Relaxed crystal structures

Li3Ti4O8 (P-4m2), relaxed in r2SCAN:
{"group": "P-4m2", "cell": {"a": 4, "c": 8.608}, "sites": [["Ti", "1a", 0, 0, 0], ["Ti", "1c", 0.5, 0.5, 0.5], ["Ti", "2g", 0, 0.5, 0.2699], ["Li", "1b", 0.5, 0.5, 0], ["Li", "2g", 0, 0.5, 0.734], ["O", "2e", 0, 0, 0.2339], ["O", "2f", 0.5, 0.5, 0.2598], ["O", "2g", 0, 0.5, 0.0162], ["O", "2g", 0, 0.5, 0.4987]]}

Li3Ti4O8 (P-4m2), relaxed in PBEsol:
{"group": "P-4m2", "cell": {"a": 3.988, "c": 8.534}, "sites": [["Ti", "1a", 0, 0, 0], ["Ti", "1c", 0.5, 0.5, 0.5], ["Ti", "2g", 0, 0.5, 0.2706], ["Li", "1b", 0.5, 0.5, 0], ["Li", "2g", 0, 0.5, 0.7352], ["O", "2e", 0, 0, 0.2337], ["O", "2f", 0.5, 0.5, 0.2585], ["O", "2g", 0, 0.5, 0.0153], ["O", "2g", 0, 0.5, 0.4994]]}

Li2Ti3O6 (I41/amd), relaxed in r2SCAN:
{"group": "I4_1/amd", "origin": 1, "cell": {"a": 3.979, "c": 25.742}, "sites": [["Ti", "4a", 0, 0, 0], ["Ti", "8e", 0, 0, 0.3278], ["Li", "8e", 0, 0, 0.1676], ["O", "8e", 0, 0, 0.08], ["O", "8e", 0, 0, 0.2511], ["O", "8e", 0, 0, 0.4097]]}

Li2Ti3O6 (Fddd), relaxed in r2SCAN:
{"group": "Fddd", "origin": 1, "cell": {"a": 5.666, "b": 16.963, "c": 8.644}, "sites": [["Ti", "8a", 0, 0, 0], ["Ti", "16f", 0, 0.3357, 0], ["Li", "16f", 0, 0.1694, 0], ["O", "16g", 0, 0, 0.2327], ["O", "32h", 0.0077, 0.3358, 0.238]]}

NaLi2Ti4O8 (P-4m2), relaxed in r2SCAN:
{"group": "P-4m2", "cell": {"a": 4.066, "c": 8.747}, "sites": [["Ti", "1a", 0, 0, 0], ["Ti", "1c", 0.5, 0.5, 0.5], ["Ti", "2g", 0, 0.5, 0.2722], ["Na", "1b", 0.5, 0.5, 0], ["Li", "2g", 0, 0.5, 0.7251], ["O", "2e", 0, 0, 0.2286], ["O", "2f", 0.5, 0.5, 0.2673], ["O", "2g", 0, 0.5, 0.0293], ["O", "2g", 0, 0.5, 0.4972]]}

Li5Ti10VO20 (I-4), relaxed in r2SCAN:
{"group": "I-4", "cell": {"a": 8.985, "c": 8.571}, "sites": [["V", "2a", 0, 0, 0], ["Li", "2d", 0, 0.5, 0.75], ["Li", "8g", 0.102, 0.2024, 0.2593], ["Ti", "2b", 0, 0, 0.5], ["Ti", "2c", 0, 0.5, 0.25], ["Ti", "8g", 0.1012, 0.2022, 0.7379], ["Ti", "8g", 0.3981, 0.812, 0.5016], ["O", "4e", 0, 0, 0.2524], ["O", "4f", 0, 0.5, 0.0077], ["O", "8g", 0.4031, 0.798, 0.2683], ["O", "8g", 0.3999, 0.7965, 0.7352], ["O", "8g", 0.1004, 0.1994, 0.9865], ["O", "8g", 0.098, 0.2011, 0.5033]]}

Li4Ti4O7N (Pmm2), relaxed in r2SCAN:
{"group": "Pmm2", "cell": {"a": 4.031, "b": 4.073, "c": 8.547}, "sites": [["Ti", "1a", 0, 0, 0], ["Ti", "1b", 0, 0.5, 0.2353], ["Ti", "1d", 0.5, 0.5, 0.5128], ["Ti", "1c", 0.5, 0, 0.7503], ["Li", "1a", 0, 0, 0.4967], ["Li", "1b", 0, 0.5, 0.7642], ["Li", "1d", 0.5, 0.5, -0.0045], ["Li", "1c", 0.5, 0, 0.2584], ["N", "1b", 0, 0.5, 0.0119], ["O", "1b", 0, 0.5, 0.4944], ["O", "1a", 0, 0, 0.2423], ["O", "1a", 0, 0, 0.7531], ["O", "1d", 0.5, 0.5, 0.2695], ["O", "1d", 0.5, 0.5, 0.7501], ["O", "1c", 0.5, 0, 0.508], ["O", "1c", 0.5, 0, 0.9954]]}

Li5Ti8O16 (P-42m), relaxed in r2SCAN:
{"group": "P-42m", "cell": {"a": 5.628, "c": 8.65}, "sites": [["Li", "1a", 0, 0, 0], ["Li", "4n", 0.2504, 0.2504, 0.7395], ["Ti", "1c", 0, 0, 0.5], ["Ti", "1b", 0.5, 0.5, 0.5], ["Ti", "2e", 0.5, 0, 0], ["Ti", "4n", 0.2529, 0.2529, 0.267], ["O", "4m", 0, 0.5, 0.2305], ["O", "2g", 0, 0, 0.2629], ["O", "2h", 0.5, 0.5, 0.2645], ["O", "4n", 0.2441, 0.2441, 0.0212], ["O", "4n", 0.2496, 0.2496, 0.4959]]}

Li5Ti8O16 (P1), relaxed in r2SCAN:
{"group": "P1", "cell": {"a": 5.264, "b": 7.577, "c": 7.801, "alpha": 93.57, "beta": 105.76, "gamma": 108.85}, "sites": [["Li", "1a", 0, 0, 0], ["Li", "1a", 0.0031, 0.497, 0.4919], ["Li", "1a", 0.0777, 0.8491, 0.5863], ["Li", "1a", 0.5069, 0.4988, 0.999], ["Li", "1a", 0.5553, 0.333, 0.5871], ["Ti", "1a", 0.0065, 0.1122, 0.3498], ["Ti", "1a", 0.0382, 0.223, 0.7205], ["Ti", "1a", 0.0422, 0.6128, 0.8747], ["Ti", "1a", 0.0626, 0.7273, 0.2243], ["Ti", "1a", 0.5133, 0.6157, 0.3492], ["Ti", "1a", 0.5373, 0.1121, 0.875], ["Ti", "1a", 0.5516, 0.2194, 0.2245], ["Ti", "1a", 0.5505, 0.7283, 0.7179], ["O", "1a", 0.2522, 0.9945, 0.2333], ["O", "1a", 0.2591, 0.1195, 0.6196], ["O", "1a", 0.2639, 0.4939, 0.741], ["O", "1a", 0.2817, 0.6114, 0.1068], ["O", "1a", 0.2958, 0.7207, 0.4755], ["O", "1a", 0.3053, 0.2222, 0.9666], ["O", "1a", 0.3071, 0.8435, 0.8336], ["O", "1a", 0.3137, 0.3463, 0.3521], ["O", "1a", 0.7619, 0.4938, 0.2412], ["O", "1a", 0.7698, 0.9932, 0.7494], ["O", "1a", 0.7723, 0.6165, 0.6145], ["O", "1a", 0.7761, 0.1091, 0.1076], ["O", "1a", 0.8033, 0.3442, 0.8354], ["O", "1a", 0.804, 0.232, 0.4769], ["O", "1a", 0.807, 0.7193, 0.9653], ["O", "1a", 0.8211, 0.8442, 0.3498]]}

Li5Ti8O16 (R-3m), relaxed in r2SCAN:
{"group": "R-3m", "cell": {"a": 5.921, "c": 29.034}, "sites": [["Ti", "3a", 0, 0, 0], ["Ti", "3b", 0, 0, 0.5], ["Ti", "18h", 0.5011, 0.4989, 0.2494], ["Li", "9e", 0.5, 0, 0], ["Li", "6c", 0, 0, 0.1887], ["O", "6c", 0, 0, 0.119], ["O", "6c", 0, 0, 0.3782], ["O", "18h", 0.848, 0.152, 0.0421], ["O", "18h", 0.8501, 0.1499, 0.5439]]}

Li3Ti4O8 (Pmm2), relaxed in r2SCAN:
{"group": "Pmm2", "cell": {"a": 3.984, "b": 4.015, "c": 8.609}, "sites": [["Li", "1a", 0, 0, 0], ["Li", "1c", 0.5, 0, 0.2569], ["Li", "1b", 0, 0.5, 0.7247], ["Ti", "1a", 0, 0, 0.4953], ["Ti", "1d", 0.5, 0.5, 0.9903], ["Ti", "1c", 0.5, 0, 0.7282], ["Ti", "1b", 0, 0.5, 0.2676], ["O", "1a", 0, 0, 0.2558], ["O", "1a", 0, 0, 0.7363], ["O", "1d", 0.5, 0.5, 0.2262], ["O", "1d", 0.5, 0.5, 0.7581], ["O", "1c", 0.5, 0, 0.9804], ["O", "1c", 0.5, 0, 0.4966], ["O", "1b", 0, 0.5, 1.0126], ["O", "1b", 0, 0.5, 0.4938]]}

Li3Ti4O8 (R-3m), relaxed in r2SCAN:
{"group": "R-3m", "cell": {"a": 5.862, "c": 14.663}, "sites": [["Ti", "3a", 0, 0, 0], ["Ti", "9d", 0.5, 0, 0.5], ["Li", "9e", 0.5, 0, 0], ["O", "6c", 0, 0, 0.2466], ["O", "18h", 0.1525, 0.8475, 0.0829]]}

Li3Ti4O8 (Cm), relaxed in r2SCAN:
{"group": "Cm", "cell": {"a": 9.523, "b": 3.943, "c": 8.121, "beta": 115.21}, "sites": [["Ti", "2a", 0, 0, 0], ["Ti", "2a", -0.0074, 0, 0.5236], ["Ti", "2a", 0.7562, 0, 0.1353], ["Ti", "2a", 0.7708, 0, 0.6508], ["Li", "2a", 0.5088, 0, 0.2711], ["Li", "2a", 0.2314, 0, 0.3814], ["Li", "2a", 0.2379, 0, 0.8787], ["O", "2a", 0.2452, 0, 0.1357], ["O", "2a", 0.2347, 0, 0.6303], ["O", "2a", 0.761, 0, 0.3904], ["O", "2a", 0.768, 0, 0.8997], ["O", "2a", 0.5158, 0, 0.0291], ["O", "2a", 0.5182, 0, 0.5181], ["O", "2a", 0.9898, 0, 0.2588], ["O", "2a", 1.0046, 0, 0.7665]]}
